Relaxed crystal structures

Sr3SbAs2 (P-62m), relaxed in r2SCAN+rVV10:
{"group": "P-62m", "cell": {"a": 8.464, "c": 6.338}, "sites": [["Sr", "3f", 0.33, 0, 0], ["Sr", "3g", 0.6367, 0, 0.5], ["Sb", "2e", 0, 0, 0.2763], ["As", "4h", "1/3", "2/3", 0.2057]]}

Sr2CdAs2 (Cmc21), relaxed in r2SCAN+rVV10:
{"group": "Cmc2_1", "cell": {"a": 4.446, "b": 16.887, "c": 7.595}, "sites": [["Sr", "4a", 0, 0.0344, 0], ["Sr", "4a", 0, 0.203, 0.3416], ["Cd", "4a", 0, 0.4044, 0.1565], ["As", "4a", 0, 0.1752, 0.7485], ["As", "4a", 0, 0.437, 0.7938]]}
